Relaxed surfaces of Cu4TeSe5 (Pmmn)

Miller indices refer to the conventional cell with roughly a = 7.8 Å, b = 8.3 Å, c = 6.6 Å. A slab's termination, or an adsorbate's site, needn't be the most stable one. Unless it was free, the lattice is the bulk crystal's, which may come from another functional.

A (201) slab (24 Cu, 30 Se and 6 Te atoms), relaxed in r2SCAN with the first 33 atoms held:
60
Lattice="8.2803 0 0 0 15.2299 0 0 0 22.749" pbc="T T F"
Se 0.713 4.504 5.56
Se 3.464 12.135 5.611
Se 3.048 4.825 5.928
Te 2.09 8.969 5.891
Se 1.132 12.486 5.912
Se 2.004 1.416 5.957
Cu 0.074 2.592 6.86
Cu 3.867 2.704 6.881
Cu 7.988 6.113 6.85
Cu 4.17 10.249 6.903
Cu 0.156 10.469 6.924
Cu 1.721 14.541 6.863
Cu 4.728 13.522 7.011
Cu 2.341 6.759 7.092
Te 6.233 4.081 7.428
Se 6.189 11.609 7.446
Se 4.972 8.074 7.543
Se 5.032 0.526 7.584
Se 7.419 0.483 7.556
Se 7.368 8.202 7.596
Se 0.879 3.059 9.204
Se 3.261 3.059 9.204
Se 0.879 10.658 9.232
Se 3.261 10.658 9.232
Se 2.07 7.149 9.388
Te 2.07 14.723 9.365
Cu 6.21 11.99 9.838
Cu 4.207 0.823 10.144
Cu 8.214 0.823 10.144
Cu 6.21 4.238 10.071
Cu 0.066 8.37 10.105
Cu 4.074 8.37 10.105
Cu 2.07 4.954 10.178
Cu 2.146 12.436 10.535
Se 6.223 2.051 10.812
Se 4.998 6.167 10.83
Se 7.426 13.794 10.83
Se 7.392 6.175 10.867
Te 6.175 9.726 10.875
Se 5.017 13.811 10.871
Se 0.929 0.971 12.616
Se 0.83 8.71 12.636
Se 3.22 8.653 12.624
Se 3.333 1.109 12.671
Te 2.022 5.099 12.782
Se 2.126 12.783 12.865
Cu 5.914 2.457 13.101
Cu 4.391 6.483 13.204
Cu 3.674 10.862 13.2
Cu 8.143 13.963 13.192
Cu 0.259 3.056 13.335
Cu 8.176 6.585 13.271
Cu 4.144 14.161 13.275
Cu 6.554 9.911 13.372
Te 6.216 0.226 14.247
Se 5.177 4.395 14.225
Se 6.25 7.763 14.153
Se 7.219 11.966 14.264
Se 7.523 4.691 14.582
Se 4.884 12.298 14.577
